Relaxed point defects in TaCu3Mn2Rb6S8Se4 (Fddd)

Each is one defect in a periodic cell, named by the atoms that it adds and removes. Nearby atoms may have rearranged, and its site needn't be the most stable one. Unless it was free, the lattice is the bulk crystal's, which may come from another functional.

One Cu vacancy (Cu11Mn8Rb24S32Se16Ta4, net moment 15 μB), relaxed in r2SCAN:
95
Lattice="0 13.5004 0 0 -20.2505 11.8781 16.8943 0 0" pbc="T T T"
Rb 9.196 -1.652 1.314
Rb 14.81 -1.676 1.274
Rb 3.5 -1.625 1.341
Rb 6.231 4.916 1.29
Rb 11.894 5.026 1.313
Rb 0.767 5.088 1.322
S 0.725 0.369 1.686
Se 6.506 0.459 1.688
S 12.07 0.481 1.746
S 3.366 3.015 1.65
Se 14.671 2.993 1.672
S 9.195 7.136 1.677
Se 14.879 7.13 1.68
S 3.622 7.243 1.737
S 0.601 9.64 1.743
Se 6.23 9.768 1.699
S 11.912 9.753 1.689
S 9.078 2.924 1.754
Cu 2.112 -5.063 2.97
Mn 4.885 -5.063 2.97
Cu 7.753 -5.063 2.97
Ta 10.552 -5.063 2.97
Cu 13.353 -5.063 2.97
Mn 16.231 -5.063 2.97
Ta 2.11 1.688 2.97
Mn 7.829 1.688 2.97
Cu 10.56 1.688 2.97
Mn 13.336 1.688 2.97
Cu 16.19 1.688 2.97
Se 6.23 -6.393 4.24
S 0.601 -6.265 4.196
S 3.622 -3.868 4.202
S 9.078 0.451 4.185
S 12.07 2.894 4.193
S 11.912 -6.378 4.25
S 9.195 -3.761 4.262
Se 14.879 -3.755 4.259
S 3.366 0.36 4.289
Se 14.671 0.382 4.267
Se 6.506 2.916 4.251
S 0.725 3.006 4.253
Rb 0.767 -1.713 4.617
Rb 11.894 -1.651 4.626
Rb 6.231 -1.541 4.649
Rb 3.5 5 4.598
Rb 9.196 5.028 4.625
Rb 14.81 5.051 4.665
Rb 2.116 -11.822 7.171
Rb 7.703 -11.779 7.241
Rb 4.999 -5.106 7.233
Rb 10.562 -5.065 7.208
Rb 16.149 -5.022 7.247
Rb 13.444 -11.852 7.262
S 16.152 -9.755 7.632
Se 10.474 -9.741 7.614
Se 2.23 -7.151 7.598
S 13.44 -7.133 7.615
Se 2.013 -2.988 7.615
S 7.695 -2.965 7.589
Se 10.664 -0.374 7.625
S 4.842 -9.659 7.699
S 7.861 -7.226 7.689
S 13.275 -2.892 7.679
S 16.293 -0.475 7.69
S 4.98 -0.347 7.657
Mn 0.663 -15.188 8.909
Cu 3.539 -15.188 8.909
Ta 6.338 -15.188 8.909
Cu 9.136 -15.188 8.909
Mn 12.013 -15.188 8.909
Cu 14.784 -15.188 8.909
Cu 0.703 -8.438 8.909
Mn 3.578 -8.438 8.909
Cu 6.352 -8.438 8.909
Mn 9.124 -8.438 8.909
Cu 12 -8.438 8.909
Ta 14.797 -8.438 8.909
S 16.293 -16.4 10.127
S 13.275 -13.984 10.138
S 7.861 -9.65 10.128
S 4.842 -7.217 10.118
S 4.98 -16.529 10.16
Se 10.664 -16.501 10.192
Se 2.013 -13.887 10.202
S 7.695 -13.91 10.228
Se 2.23 -9.725 10.219
S 13.44 -9.743 10.202
Se 10.474 -7.135 10.203
S 16.152 -7.12 10.185
Rb 16.149 -11.853 10.57
Rb 4.999 -11.77 10.584
Rb 10.562 -11.81 10.61
Rb 2.116 -5.053 10.646
Rb 7.703 -5.097 10.576
Rb 13.444 -5.023 10.555
